Relaxed structures: Fm-3m KBr(100) on Fd-3m Si(111)

3 cells of KBr(100) on 5 of Si(111), with [001] along [1-21]; the film is strained by +1.6% and −2.2% in the plane and +0.4% along its normal. The learned potential PET-MAD placed the film on the substrate, for up to three pairs of terminations. DFT then relaxed up to 6 Å on each side of the interface, with the rest of the substrate held and the rest of the film rigid, and the same atoms of each slab alone.

The interface (18 Br, 5 H, 18 K and 80 Si atoms), relaxed in r2SCAN+rVV10:
121
Lattice="0 6.6516 0 -9.6007 -3.3258 0 0 0 57.6" pbc="T T F"
H -9.589 -3.32 6.682
H -7.669 0.006 6.682
H -3.829 0.006 6.682
H -5.749 3.332 6.682
H -1.909 3.332 6.682
Si -9.592 -3.322 8.175
Si -7.672 0.004 8.175
Si -3.832 0.004 8.175
Si -5.752 3.33 8.175
Si -1.911 3.33 8.175
Si -7.673 -2.215 8.932
Si -9.593 1.111 8.932
Si -5.753 1.111 8.932
Si -1.913 1.111 8.932
Si -3.833 4.437 8.932
Si -7.671 -2.214 11.281
Si -9.591 1.112 11.281
Si -5.751 1.112 11.281
Si -1.911 1.112 11.281
Si -3.831 4.438 11.281
Si -9.591 -1.106 12.06
Si -5.751 -1.106 12.06
Si -7.671 2.22 12.06
Si -3.831 2.22 12.06
Si -1.911 5.546 12.06
Si -5.76 -1.109 14.407
Si -7.681 2.217 14.407
Si -3.84 2.217 14.407
Si 0 2.217 14.407
Si -1.92 5.543 14.407
Si -7.681 0 15.191
Si -3.84 0 15.191
Si 0 0 15.191
Si -5.76 3.326 15.191
Si -1.92 3.326 15.191
Si -7.681 0 17.542
Si -3.84 0 17.542
Si 0 0 17.542
Si -5.76 3.326 17.542
Si -1.92 3.326 17.542
Si -7.681 -2.217 18.326
Si -5.76 1.109 18.326
Si -1.92 1.109 18.326
Si -3.84 4.434 18.326
Si 0 4.434 18.326
Si -7.681 -2.217 20.678
Si -5.76 1.109 20.678
Si -1.92 1.109 20.678
Si -3.84 4.434 20.678
Si 0 4.434 20.678
Si -5.76 -1.109 21.462
Si -7.681 2.217 21.462
Si -3.84 2.217 21.462
Si 0 2.217 21.462
Si -1.92 5.543 21.462
Si -5.76 -1.109 23.814
Si -7.681 2.217 23.814
Si -3.84 2.217 23.814
Si 0 2.217 23.814
Si -1.92 5.543 23.814
Si -7.681 0 24.598
Si -3.84 0 24.598
Si 0 0 24.598
Si -5.76 3.326 24.598
Si -1.92 3.326 24.598
Si -3.845 0.001 26.947
Si -5.765 3.331 26.95
Si -7.691 0.011 26.969
Si -9.598 3.325 26.966
Si -1.903 3.33 26.956
Si -5.759 1.113 27.736
Si -1.923 1.11 27.719
Si -3.84 4.431 27.703
Si -7.674 -2.201 27.752
Si -0.001 4.435 27.79
Si -1.914 0.996 30.085
Si -5.878 1.181 30.116
Si -3.72 4.494 30.076
Si -7.703 -2.337 30.162
Si -0.004 4.549 30.167
Si -5.763 -1.12 30.421
Si -0.007 2.255 30.462
Si -3.83 2.215 30.681
Si -1.908 5.546 31.139
Si -7.711 2.198 31.184
Br -3.693 2.247 33.127
K -3.489 -1.081 34.083
K -0.234 2.245 34.115
Br -6.641 -1.066 34.373
K -6.852 2.26 34.38
Br -0.39 5.566 34.676
K -6.737 -1.08 37.615
Br -3.532 -1.085 37.585
Br -0.343 2.241 37.615
Br -6.659 2.246 37.676
K -3.494 2.24 37.732
K -0.302 5.567 37.75
Br -6.71 -1.084 40.942
K -3.51 -1.084 40.942
K -6.71 2.242 40.942
Br -3.51 2.242 40.942
K -0.31 2.242 40.942
Br -0.31 5.567 40.942
K -6.71 -1.084 44.226
Br -3.51 -1.084 44.226
Br -6.71 2.242 44.226
K -3.51 2.242 44.226
Br -0.31 2.242 44.226
K -0.31 5.567 44.226
Br -6.702 -1.082 47.498
K -3.502 -1.079 47.51
K -6.702 2.247 47.51
Br -3.502 2.244 47.498
K -0.301 2.247 47.51
Br -0.302 5.57 47.498
K -6.708 -1.083 50.762
Br -3.507 -1.082 50.791
Br -6.707 2.244 50.791
K -3.508 2.243 50.762
Br -0.307 2.244 50.791
K -0.307 5.569 50.762

The strained slab of Fm-3m KBr(100) alone (18 Br and 18 K atoms), relaxed in r2SCAN+rVV10:
36
Lattice="0 6.6516 0 -9.6007 -3.3258 0 0 0 30.24" pbc="T T F"
Br -6.696 -1.081 6.915
K -3.494 -1.077 6.94
K -6.696 2.248 6.947
Br -3.491 2.244 6.91
Br -0.296 5.572 6.918
K -0.293 2.255 6.962
K -6.689 -1.076 10.195
Br -3.492 -1.088 10.204
Br -6.685 2.244 10.206
K -3.489 2.237 10.189
Br -0.29 2.249 10.214
K -0.29 5.58 10.2
Br -6.691 -1.091 13.481
K -3.49 -1.091 13.481
K -6.691 2.235 13.481
Br -3.49 2.235 13.481
K -0.29 2.235 13.481
Br -0.29 5.561 13.481
K -6.691 -1.091 16.765
Br -3.49 -1.091 16.765
Br -6.691 2.235 16.765
K -3.49 2.235 16.765
Br -0.29 2.235 16.765
K -0.29 5.561 16.765
Br -6.683 -1.088 20.037
K -3.482 -1.086 20.049
K -6.682 2.24 20.049
Br -3.482 2.238 20.037
K -0.282 2.24 20.049
Br -0.282 5.564 20.037
K -6.688 -1.09 23.301
Br -3.487 -1.089 23.33
Br -6.688 2.237 23.33
K -3.488 2.236 23.301
Br -0.287 2.237 23.33
K -0.288 5.562 23.301
